Relaxed structures: Fm-3m SrSe(100) on F-43m ZnS(100)

8 cells of SrSe(100) on 10 of ZnS(100), with [010] along [02-1]; the film is strained by −4.0% and −4.0% in the plane and +1.2% along its normal. The learned potential PET-MAD placed the film on the substrate, for up to three pairs of terminations. DFT then relaxed up to 6 Å on each side of the interface, with the rest of the substrate held and the rest of the film rigid, and the same atoms of each slab alone.

The interface (70 S, 48 Se, 48 Sr and 70 Zn atoms), relaxed in r2SCAN+rVV10:
236
Lattice="-3.7975 11.3925 0 -11.3925 -3.7975 0 0 0 50.4" pbc="T T F"
Zn -9.499 -1.897 7.537
Zn -5.702 1.901 7.537
Zn -9.499 5.698 7.537
Zn -1.904 5.698 7.537
Zn -5.702 9.496 7.537
S -11.607 -1.897 7.737
S -7.39 -1.896 7.733
S -11.188 1.901 7.733
S -7.809 1.901 7.737
S -3.593 1.901 7.733
S -11.607 5.699 7.737
S -7.39 5.699 7.733
S -4.012 5.698 7.737
S -7.809 9.496 7.737
S -3.593 9.496 7.733
Zn -11.395 0.003 9.123
Zn -7.597 0.001 9.124
Zn -3.8 0.003 9.123
Zn -0.002 0.001 9.124
Zn -11.394 3.799 9.124
Zn -7.597 3.801 9.123
Zn -3.799 3.799 9.124
Zn -11.395 7.598 9.123
Zn -7.597 7.596 9.124
Zn -3.8 7.598 9.123
S -9.496 -0.014 10.474
S -5.698 0.018 10.476
S -1.901 -0.015 10.474
S -13.294 3.783 10.474
S -9.496 3.815 10.476
S -5.699 3.783 10.474
S -1.901 3.815 10.476
S -13.293 7.613 10.476
S -9.496 7.58 10.474
S -5.698 7.613 10.476
Zn -9.493 -1.897 11.835
Zn -5.696 -1.899 11.814
Zn -9.493 1.899 11.814
Zn -5.696 1.901 11.835
Zn -1.898 1.899 11.814
Zn -13.291 5.696 11.814
Zn -9.493 5.698 11.835
Zn -5.696 5.696 11.814
Zn -1.898 5.698 11.835
Zn -5.696 9.496 11.835
S -11.393 -1.899 13.157
S -7.595 -1.899 13.157
S -11.393 1.899 13.157
S -7.595 1.899 13.157
S -3.797 1.899 13.157
S -11.393 5.696 13.157
S -7.595 5.696 13.157
S -3.797 5.696 13.157
S -7.595 9.494 13.157
S -3.797 9.494 13.157
Zn -11.393 0 14.5
Zn -7.595 0 14.5
Zn -3.797 0 14.5
Zn 0 0 14.5
Zn -11.393 3.798 14.5
Zn -7.595 3.798 14.5
Zn -3.797 3.797 14.5
Zn -11.393 7.595 14.5
Zn -7.595 7.595 14.5
Zn -3.797 7.595 14.5
S -9.494 0 15.843
S -5.696 0 15.843
S -1.899 0 15.843
S -13.291 3.797 15.843
S -9.494 3.798 15.843
S -5.696 3.797 15.843
S -1.899 3.797 15.843
S -13.291 7.595 15.843
S -9.494 7.595 15.843
S -5.696 7.595 15.843
Zn -9.494 -1.899 17.185
Zn -5.696 -1.899 17.185
Zn -9.494 1.899 17.185
Zn -5.696 1.899 17.185
Zn -1.899 1.899 17.185
Zn -13.291 5.696 17.185
Zn -9.494 5.696 17.185
Zn -5.696 5.696 17.185
Zn -1.899 5.696 17.185
Zn -5.696 9.494 17.185
S -11.393 -1.899 18.528
S -7.595 -1.899 18.528
S -11.393 1.899 18.528
S -7.595 1.899 18.528
S -3.797 1.899 18.528
S -11.393 5.696 18.528
S -7.595 5.696 18.528
S -3.797 5.696 18.528
S -7.595 9.494 18.528
S -3.797 9.494 18.528
Zn -11.443 0 19.836
Zn -3.797 0.003 19.846
Zn -11.337 7.591 19.84
Zn -7.562 0.01 19.869
Zn -11.386 3.801 19.868
Zn -7.581 3.795 19.915
Zn -3.84 3.795 19.88
Zn -7.567 7.591 19.875
Zn -3.802 7.595 19.895
Zn -3.809 11.386 19.869
S -9.528 0.031 21.114
S -13.246 7.59 21.133
S -1.924 -0.068 21.192
S -5.658 0.07 21.207
S -13.271 3.827 21.223
S -9.516 3.816 21.239
S -1.922 3.776 21.196
S -9.472 7.614 21.207
S -5.683 3.788 21.293
S -5.698 7.525 21.252
Zn -9.45 -1.873 22.392
Zn -5.623 -1.837 22.499
Zn -1.926 1.846 22.492
Zn -9.553 1.855 22.512
Zn -1.948 5.68 22.515
Zn -13.25 5.765 22.537
Zn -9.446 5.753 22.582
Zn -5.732 9.416 22.571
Zn -5.657 1.903 22.684
Zn -5.706 5.661 22.712
S -11.33 -2.162 23.72
S -7.586 -1.559 23.738
S -7.669 1.74 23.879
S -3.798 9.707 23.851
S -11.469 1.908 23.952
S -3.679 1.951 24.034
S -7.646 5.633 24.041
S -11.358 5.739 23.999
S -3.719 5.739 23.995
S -7.649 9.263 23.968
Zn -11.575 -0.195 24.661
Zn -8.492 3.655 24.674
Zn -3.095 7.768 24.674
Zn -11.397 7.857 24.673
Zn -3.345 -0.129 24.77
Sr -8.49 0.121 26.295
Sr -14.621 7.685 26.331
Se -9.528 2.983 26.872
Se -13.649 4.794 26.909
Se -11.486 -0.745 27.038
Se -2.236 -0.689 26.965
Sr -12.511 2.058 26.987
Se -11.736 8.511 27.032
Sr -3.093 2.21 27.109
Sr -10.686 5.703 27.081
Sr -8.834 9.518 27.085
Se -5.826 1.028 27.162
Sr -5.174 7.708 27.158
Sr -6.691 3.967 27.253
Se -3.961 4.994 27.369
Se -7.921 6.73 27.359
Se -14.499 7.714 30.108
Sr -11.571 -0.813 30.223
Se -8.751 0.114 30.185
Sr -5.92 1.057 30.234
Se -12.512 2.059 30.173
Se -3.05 2.065 30.248
Sr -9.666 2.945 30.225
Sr -13.563 4.883 30.212
Se -10.716 5.779 30.213
Se -5.014 7.77 30.247
Sr -11.667 8.656 30.223
Se -8.795 9.606 30.229
Sr -5.948 10.62 30.232
Se -6.843 3.923 30.302
Sr -3.987 4.918 30.338
Sr -7.861 6.763 30.333
Se -11.621 -0.818 33.392
Sr -8.773 0.132 33.392
Se -5.925 1.081 33.392
Sr -12.57 2.03 33.392
Sr -3.076 2.03 33.392
Se -9.722 2.98 33.392
Sr -6.874 3.929 33.392
Se -13.52 4.878 33.392
Se -4.026 4.878 33.392
Sr -10.671 5.828 33.392
Se -7.823 6.777 33.392
Sr -14.469 7.727 33.392
Sr -4.975 7.727 33.392
Se -11.621 8.676 33.392
Sr -8.773 9.625 33.392
Se -5.925 10.575 33.392
Sr -11.621 -0.818 36.554
Se -8.773 0.132 36.554
Sr -5.925 1.081 36.554
Se -12.57 2.03 36.554
Se -3.076 2.03 36.554
Sr -9.722 2.98 36.554
Se -6.874 3.929 36.554
Sr -13.52 4.878 36.554
Sr -4.026 4.878 36.554
Se -10.671 5.828 36.554
Sr -7.823 6.777 36.554
Se -14.469 7.727 36.554
Se -4.975 7.727 36.554
Sr -11.621 8.676 36.554
Se -8.773 9.625 36.554
Sr -5.925 10.575 36.554
Se -11.62 -0.813 39.694
Sr -8.771 0.135 39.721
Se -5.924 1.085 39.694
Sr -12.568 2.034 39.721
Sr -3.075 2.034 39.721
Se -9.721 2.984 39.694
Sr -6.872 3.933 39.721
Se -13.519 4.883 39.694
Se -4.025 4.883 39.694
Sr -10.67 5.832 39.721
Se -7.822 6.782 39.694
Sr -14.467 7.73 39.721
Sr -4.973 7.73 39.721
Se -11.62 8.68 39.694
Sr -8.771 9.629 39.721
Se -5.924 10.579 39.694
Sr -11.619 -0.813 42.795
Sr -5.923 1.085 42.795
Sr -9.721 2.984 42.795
Sr -13.518 4.883 42.795
Sr -4.024 4.883 42.795
Sr -7.822 6.782 42.795
Sr -11.62 8.68 42.795
Sr -5.923 10.579 42.795
Se -8.771 0.137 42.885
Se -12.569 2.035 42.885
Se -3.075 2.035 42.885
Se -6.873 3.934 42.885
Se -10.67 5.833 42.885
Se -14.468 7.732 42.885
Se -4.974 7.732 42.885
Se -8.771 9.63 42.885

The strained slab of Fm-3m SrSe(100) alone (48 Se and 48 Sr atoms), relaxed in r2SCAN+rVV10:
96
Lattice="-3.7975 11.3925 0 -11.3925 -3.7975 0 0 0 30.24" pbc="T T F"
Se -11.615 -0.812 7.21
Se -5.92 1.086 7.215
Se -9.717 2.985 7.209
Se -13.515 4.883 7.211
Se -4.02 4.883 7.213
Se -7.818 6.782 7.214
Se -11.615 8.682 7.208
Se -5.919 10.579 7.212
Sr -8.768 0.136 7.297
Sr -12.565 2.035 7.299
Sr -3.071 2.034 7.3
Sr -6.868 3.934 7.303
Sr -10.666 5.833 7.298
Sr -14.463 7.732 7.302
Sr -4.969 7.731 7.3
Sr -8.767 9.63 7.3
Sr -11.617 -0.815 10.37
Se -8.77 0.136 10.397
Sr -5.921 1.084 10.371
Se -12.567 2.034 10.397
Se -3.073 2.034 10.398
Sr -9.718 2.983 10.37
Se -6.87 3.933 10.4
Sr -13.515 4.882 10.371
Sr -4.022 4.882 10.371
Se -10.668 5.832 10.397
Sr -7.819 6.78 10.371
Se -14.465 7.731 10.398
Se -4.971 7.73 10.398
Sr -11.616 8.679 10.369
Se -8.769 9.629 10.398
Sr -5.92 10.578 10.371
Se -11.617 -0.817 13.539
Sr -8.768 0.132 13.539
Se -5.92 1.082 13.539
Sr -12.566 2.031 13.539
Sr -3.072 2.031 13.539
Se -9.718 2.98 13.539
Sr -6.87 3.93 13.539
Se -13.515 4.879 13.539
Se -4.022 4.879 13.539
Sr -10.667 5.829 13.539
Se -7.819 6.778 13.539
Sr -14.465 7.727 13.539
Sr -4.971 7.727 13.539
Se -11.617 8.677 13.539
Sr -8.768 9.626 13.539
Se -5.92 10.575 13.539
Sr -11.617 -0.817 16.701
Se -8.768 0.132 16.701
Sr -5.92 1.082 16.701
Se -12.566 2.031 16.701
Se -3.072 2.031 16.701
Sr -9.718 2.98 16.701
Se -6.87 3.93 16.701
Sr -13.515 4.879 16.701
Sr -4.022 4.879 16.701
Se -10.667 5.829 16.701
Sr -7.819 6.778 16.701
Se -14.465 7.727 16.701
Se -4.971 7.727 16.701
Sr -11.617 8.677 16.701
Se -8.768 9.626 16.701
Sr -5.92 10.575 16.701
Se -11.616 -0.813 19.841
Se -5.919 1.086 19.841
Se -9.717 2.985 19.841
Se -13.514 4.883 19.841
Se -4.021 4.883 19.841
Se -7.818 6.782 19.841
Se -11.616 8.681 19.841
Se -5.919 10.58 19.841
Sr -8.767 0.136 19.868
Sr -12.564 2.035 19.868
Sr -3.07 2.035 19.868
Sr -6.868 3.933 19.868
Sr -10.665 5.832 19.868
Sr -14.463 7.731 19.868
Sr -4.969 7.731 19.868
Sr -8.767 9.63 19.868
Sr -11.615 -0.813 22.943
Sr -5.919 1.086 22.943
Sr -9.716 2.985 22.943
Sr -13.514 4.883 22.943
Sr -4.02 4.883 22.943
Sr -7.818 6.782 22.943
Sr -11.615 8.681 22.943
Sr -5.919 10.58 22.943
Se -8.767 0.137 23.032
Se -12.565 2.036 23.032
Se -3.071 2.036 23.032
Se -6.868 3.935 23.032
Se -10.666 5.833 23.032
Se -14.463 7.732 23.032
Se -4.97 7.732 23.032
Se -8.767 9.631 23.032

The interface (70 S, 48 Se, 48 Sr and 70 Zn atoms), relaxed in r2SCAN+rVV10:
236
Lattice="-3.7975 11.3925 0 -11.3925 -3.7975 0 0 0 51.2" pbc="T T F"
S -11.397 -1.899 6.552
S -7.599 1.899 6.552
S -11.397 5.696 6.552
S -3.802 5.696 6.552
S -7.599 9.494 6.552
Zn -11.396 -3.345 8.161
Zn -11.395 -0.449 8.16
Zn -3.8 -0.449 8.16
Zn -7.599 0.452 8.161
Zn -7.597 3.349 8.16
Zn -11.396 4.25 8.161
Zn -3.801 4.25 8.161
Zn -11.395 7.146 8.16
Zn -3.8 7.146 8.16
Zn -7.599 8.047 8.161
S -9.5 0.003 9.425
S -5.699 0.003 9.423
S -1.905 0.003 9.425
S -13.297 3.801 9.425
S -9.496 3.8 9.423
S -5.702 3.801 9.425
S -1.901 3.8 9.423
S -13.294 7.598 9.423
S -9.5 7.598 9.425
S -5.699 7.598 9.423
Zn -9.471 -1.896 10.777
Zn -5.725 -1.896 10.779
Zn -13.268 1.902 10.777
Zn -9.522 1.902 10.779
Zn -5.673 1.902 10.777
Zn -1.927 1.902 10.779
Zn -13.32 5.699 10.779
Zn -9.471 5.699 10.777
Zn -5.725 5.699 10.779
Zn -5.673 9.497 10.777
S -11.395 -1.899 12.105
S -7.598 -1.898 12.134
S -11.395 1.899 12.134
S -7.598 1.899 12.105
S -3.8 1.899 12.134
S -11.395 5.696 12.105
S -7.598 5.697 12.134
S -3.8 5.696 12.105
S -7.598 9.494 12.105
S -3.8 9.494 12.134
Zn -11.393 0 13.46
Zn -7.595 0 13.46
Zn -3.797 0 13.46
Zn 0 0 13.46
Zn -11.393 3.798 13.46
Zn -7.595 3.798 13.46
Zn -3.797 3.797 13.46
Zn -11.393 7.595 13.46
Zn -7.595 7.595 13.46
Zn -3.797 7.595 13.46
S -9.494 0 14.803
S -5.696 0 14.803
S -1.899 0 14.803
S -13.291 3.797 14.803
S -9.494 3.798 14.803
S -5.696 3.797 14.803
S -1.899 3.797 14.803
S -13.291 7.595 14.803
S -9.494 7.595 14.803
S -5.696 7.595 14.803
Zn -9.494 -1.899 16.145
Zn -5.696 -1.899 16.145
Zn -9.494 1.899 16.145
Zn -5.696 1.899 16.145
Zn -1.899 1.899 16.145
Zn -13.291 5.696 16.145
Zn -9.494 5.696 16.145
Zn -5.696 5.696 16.145
Zn -1.899 5.696 16.145
Zn -5.696 9.494 16.145
S -11.393 -1.899 17.488
S -7.595 -1.899 17.488
S -11.393 1.899 17.488
S -7.595 1.899 17.488
S -3.797 1.899 17.488
S -11.393 5.696 17.488
S -7.595 5.696 17.488
S -3.797 5.696 17.488
S -7.595 9.494 17.488
S -3.797 9.494 17.488
Zn -11.393 0 18.831
Zn -7.595 0 18.831
Zn -3.797 0 18.831
Zn 0 0 18.831
Zn -11.393 3.798 18.831
Zn -7.595 3.798 18.831
Zn -3.797 3.797 18.831
Zn -11.393 7.595 18.831
Zn -7.595 7.595 18.831
Zn -3.797 7.595 18.831
S -9.496 -0.008 20.162
S -5.694 -0.009 20.17
S -1.9 -0.003 20.164
S -13.289 3.797 20.164
S -9.495 3.8 20.172
S -5.693 3.8 20.161
S -1.899 3.795 20.197
S -13.286 7.585 20.189
S -9.494 7.592 20.169
S -5.701 7.602 20.185
Zn -9.492 -1.882 21.517
Zn -13.289 1.93 21.528
Zn -9.509 1.877 21.5
Zn -5.674 1.911 21.497
Zn -1.898 1.864 21.53
Zn -13.27 5.663 21.527
Zn -9.492 5.71 21.513
Zn -5.697 5.678 21.51
Zn -9.497 9.475 21.514
Zn -5.712 9.522 21.524
S -7.589 1.891 22.809
S -11.381 -1.924 22.879
S -7.59 -1.886 22.878
S -11.384 1.927 22.877
S -3.803 1.86 22.879
S -11.368 5.681 22.9
S -7.596 5.682 22.872
S -3.811 5.716 22.872
S -7.615 9.497 22.892
S -3.796 9.487 22.859
Zn -11.892 0.004 24.081
Zn -7.187 0.034 24.14
Zn -7.986 3.76 24.124
Zn -3.309 3.788 24.079
Zn -14.71 7.559 24.136
Zn -11.803 7.605 24.14
Zn -7.194 7.578 24.145
Zn -4.264 7.614 24.14
Zn -4.276 -0.03 24.202
Zn -10.897 3.808 24.2
S -1.906 3.802 25.744
S -5.726 7.62 25.743
S -5.763 0.173 25.781
S -9.401 3.593 25.769
S -13.259 7.588 25.752
Se -9.415 7.483 28.582
Se -9.398 -1.954 28.843
Sr -6.531 -1.047 28.776
Se -3.653 -0.127 28.777
Se -7.518 1.786 28.815
Se -11.372 3.69 28.796
Sr -8.495 4.62 28.776
Se -5.622 5.516 28.811
Sr -12.283 6.556 28.787
Sr -6.542 8.399 28.786
Se -3.712 9.369 28.789
Sr -0.83 0.84 28.925
Sr -10.367 0.866 28.925
Sr -4.658 2.695 28.904
Sr -2.794 6.504 28.913
Se -1.811 3.671 28.989
Se -6.543 -1.068 31.939
Se -8.476 4.632 31.939
Se -12.255 6.54 31.941
Sr -9.41 7.478 31.901
Se -6.563 8.412 31.94
Sr -9.394 -2.004 31.97
Sr -3.7 -0.132 31.954
Se -10.36 0.845 32.006
Se -0.851 0.826 32.003
Sr -7.511 1.781 31.959
Se -4.662 2.714 31.996
Sr -11.321 3.692 31.959
Sr -1.814 3.676 32.038
Sr -5.625 5.562 31.958
Se -2.776 6.525 31.999
Sr -3.712 9.371 31.954
Se -9.409 -2.018 35.123
Sr -6.561 -1.069 35.123
Se -3.712 -0.119 35.123
Sr -10.358 0.83 35.123
Sr -0.864 0.83 35.123
Se -7.51 1.779 35.123
Sr -4.662 2.729 35.123
Se -11.307 3.678 35.123
Se -1.814 3.678 35.123
Sr -8.459 4.627 35.123
Se -5.611 5.577 35.123
Sr -12.257 6.526 35.123
Sr -2.763 6.526 35.123
Se -9.409 7.475 35.123
Sr -6.561 8.425 35.123
Se -3.712 9.374 35.123
Sr -9.409 -2.018 38.285
Se -6.561 -1.069 38.285
Sr -3.712 -0.119 38.285
Se -10.358 0.83 38.285
Se -0.864 0.83 38.285
Sr -7.51 1.779 38.285
Se -4.662 2.729 38.285
Sr -11.307 3.678 38.285
Sr -1.814 3.678 38.285
Se -8.459 4.627 38.285
Sr -5.611 5.577 38.285
Se -12.257 6.526 38.285
Se -2.763 6.526 38.285
Sr -9.409 7.475 38.285
Se -6.561 8.425 38.285
Sr -3.712 9.374 38.285
Se -9.408 -2.014 41.425
Se -3.712 -0.115 41.425
Se -7.509 1.783 41.425
Se -11.307 3.682 41.425
Se -1.813 3.682 41.425
Se -5.61 5.581 41.425
Se -9.408 7.48 41.425
Se -3.712 9.378 41.425
Sr -6.559 -1.065 41.452
Sr -10.356 0.833 41.452
Sr -0.863 0.834 41.452
Sr -4.66 2.732 41.452
Sr -8.458 4.631 41.452
Sr -12.255 6.53 41.452
Sr -2.761 6.53 41.452
Sr -6.559 8.428 41.452
Sr -9.407 -2.014 44.527
Sr -3.711 -0.115 44.527
Sr -7.509 1.784 44.527
Sr -11.306 3.682 44.527
Sr -1.812 3.682 44.527
Sr -5.61 5.581 44.527
Sr -9.407 7.48 44.527
Sr -3.711 9.379 44.527
Se -6.559 -1.064 44.616
Se -10.357 0.835 44.616
Se -0.863 0.835 44.616
Se -4.66 2.734 44.616
Se -8.458 4.632 44.616
Se -12.255 6.531 44.616
Se -2.762 6.531 44.616
Se -6.559 8.43 44.616
